Relaxed point defects in NaY2Al7C7 (P-6m2)

Each is one defect in a periodic cell, named by the atoms that it adds and removes. Nearby atoms may have rearranged, and its site needn't be the most stable one. Unless it was free, the lattice is the bulk crystal's, which may come from another functional.

One interstitial He atom (Al28C28HeNa4Y8), relaxed in r2SCAN with the lattice free:
69
Lattice="6.8492 -0.0003 0.0004 3.4248 -5.9314 0.0004 -0.0012 0.0008 -21.6285" pbc="T T T"
Al 8.582 -4.954 -21.445
Al 3.445 -1.989 -21.445
Al 3.499 -3.996 -19.633
Al 6.823 -3.938 -19.648
Al 1.685 -0.973 -19.649
Al 5.211 -1.031 -19.633
C 8.588 -4.958 -19.013
C 3.451 -1.992 -19.013
C 5.16 -4.955 -18.863
C 6.873 -1.99 -18.862
Y 1.737 -2.979 -17.343
Y 5.166 -2.982 -17.299
Y 0.029 -0.016 -17.299
Y 3.45 -0.014 -17.349
C 3.448 -3.967 -15.668
C 6.88 -3.97 -15.725
C 1.742 -1.007 -15.725
C 5.161 -1.002 -15.692
Al 5.182 -4.968 -15
Al 8.571 -4.959 -14.997
Al 3.444 -1.976 -14.997
Al 6.884 -1.997 -14.994
Al 3.45 -3.968 -13.21
Al 5.157 -1 -13.158
Al 6.878 -3.977 -13.134
Al 1.747 -1.001 -13.134
C 5.163 -4.958 -12.968
C 8.589 -4.957 -12.961
C 3.451 -1.993 -12.962
C 6.877 -1.993 -12.95
He 3.452 -3.97 -10.83
Na 5.241 -2.937 -10.825
Na 8.512 -2.937 -10.811
Na 6.876 -0.104 -10.825
Na 3.452 -0.015 -10.815
C 5.164 -4.958 -8.682
C 8.591 -4.958 -8.675
C 3.453 -1.994 -8.676
C 6.877 -1.993 -8.7
Al 3.454 -3.971 -8.456
Al 6.875 -3.976 -8.484
Al 1.744 -1 -8.485
Al 5.161 -1.002 -8.508
Al 6.87 -1.989 -6.652
Al 5.167 -4.96 -6.646
Al 8.588 -4.969 -6.643
Al 3.46 -1.986 -6.643
C 6.873 -3.966 -5.952
C 1.735 -1.003 -5.953
C 3.456 -3.972 -5.944
C 5.17 -1.008 -5.92
Y 1.742 -2.982 -4.345
Y 5.164 -2.98 -4.301
Y 0.027 -0.015 -4.302
Y 3.454 -0.017 -4.338
C 8.587 -4.957 -2.781
C 3.449 -1.992 -2.782
C 5.165 -4.959 -2.631
C 6.877 -1.993 -2.633
Al 6.925 -3.996 -2.011
Al 3.4 -3.939 -1.995
Al 1.787 -1.032 -2.011
Al 5.113 -0.974 -1.995
Al 5.159 -4.955 -0.198
Al 6.871 -1.99 -0.196
C 3.448 -3.967 -0.005
C 6.872 -3.967 -0.011
C 1.735 -1.001 -0.011
C 5.16 -1.002 -0.004
